Relaxed structures: Fm-3m MgO(100) on I4/mmm Ba2ZrO4(001)

2 cells of MgO(100) on 1 of Ba2ZrO4(001), with [010] along [010]; the film is strained by −0.1% and −0.1% in the plane and +0.3% along its normal. The learned potential PET-MAD placed the film on the substrate, for up to three pairs of terminations. DFT then relaxed up to 6 Å on each side of the interface, with the rest of the substrate held and the rest of the film rigid, and the same atoms of each slab alone.

The interface (6 Ba, 18 Mg, 30 O and 3 Zr atoms), relaxed in r2SCAN+rVV10:
57
Lattice="4.1816 0 0 0 4.1816 0 0 0 50.4" pbc="T T F"
O 4.17 0.004 6.713
Ba 2.094 2.093 6.831
Zr 4.179 0.002 8.777
O 4.175 2.093 8.783
O 2.086 4.179 8.781
Ba 2.088 2.091 10.786
O 4.176 0.008 10.927
O 2.091 2.091 13.39
Ba 0 0 13.527
O 2.091 0 15.509
O 0 2.091 15.509
Zr 2.091 2.091 15.509
Ba 0 0 17.492
O 2.091 2.091 17.628
O 0.012 4.181 20.107
Ba 2.096 2.096 20.234
Zr 0.008 0.004 22.239
O 2.101 0.002 22.227
O 0.011 2.093 22.227
Ba 2.095 2.1 24.166
O 0.018 0 24.323
Mg 0.023 0.002 26.476
O 2.115 0.001 26.786
O 0.026 2.092 26.786
Mg 2.118 2.091 27.092
O 0.026 0.002 29.003
Mg 2.116 0.001 28.996
Mg 0.026 2.092 28.996
O 2.117 2.092 29.029
Mg 0.026 0.002 31.099
O 2.117 0.002 31.108
O 0.026 2.093 31.108
Mg 2.117 2.093 31.125
O 0.027 0.002 33.211
Mg 2.118 0.002 33.211
Mg 0.027 2.093 33.211
O 2.118 2.093 33.211
Mg 0.027 0.002 35.309
O 2.118 0.002 35.309
O 0.027 2.093 35.309
Mg 2.118 2.093 35.309
O 0.027 0.002 37.407
Mg 2.118 0.002 37.407
Mg 0.027 2.093 37.407
O 2.118 2.093 37.407
Mg 0.025 0.001 39.508
O 2.116 0.001 39.491
O 0.025 2.092 39.491
Mg 2.116 2.091 39.508
O 0.025 0 41.584
Mg 2.116 0 41.603
Mg 0.026 2.091 41.603
O 2.116 2.091 41.584
O 0.026 2.09 43.708
Mg 2.117 2.09 43.692
Mg 0.026 4.18 43.692
O 2.117 4.181 43.708

The strained slab of Fm-3m MgO(100) alone (18 Mg and 18 O atoms), relaxed in r2SCAN+rVV10:
36
Lattice="4.1816 0 0 0 4.1816 0 0 0 30.24" pbc="T T F"
Mg 0.032 0.007 6.735
O 2.123 0.007 6.694
O 0.032 2.098 6.694
Mg 2.123 2.098 6.735
O 0.032 0.007 8.822
Mg 2.123 0.007 8.816
Mg 0.032 2.098 8.816
O 2.123 2.098 8.822
Mg 0.032 0.007 10.922
O 2.123 0.007 10.921
O 0.032 2.098 10.921
Mg 2.123 2.098 10.922
O 0.032 0.007 13.022
Mg 2.123 0.007 13.022
Mg 0.032 2.098 13.022
O 2.123 2.098 13.022
Mg 0.032 0.007 15.12
O 2.123 0.007 15.12
O 0.032 2.098 15.12
Mg 2.123 2.098 15.12
O 0.032 0.007 17.218
Mg 2.123 0.007 17.218
Mg 0.032 2.098 17.218
O 2.123 2.098 17.218
Mg 0.031 0.006 19.319
O 2.122 0.006 19.302
O 0.031 2.097 19.302
Mg 2.122 2.096 19.319
O 0.03 0.005 21.395
Mg 2.122 0.005 21.414
Mg 0.031 2.096 21.414
O 2.121 2.096 21.395
Mg 0.031 0.004 23.503
O 2.122 0.004 23.519
O 0.031 2.095 23.519
Mg 2.122 2.095 23.503
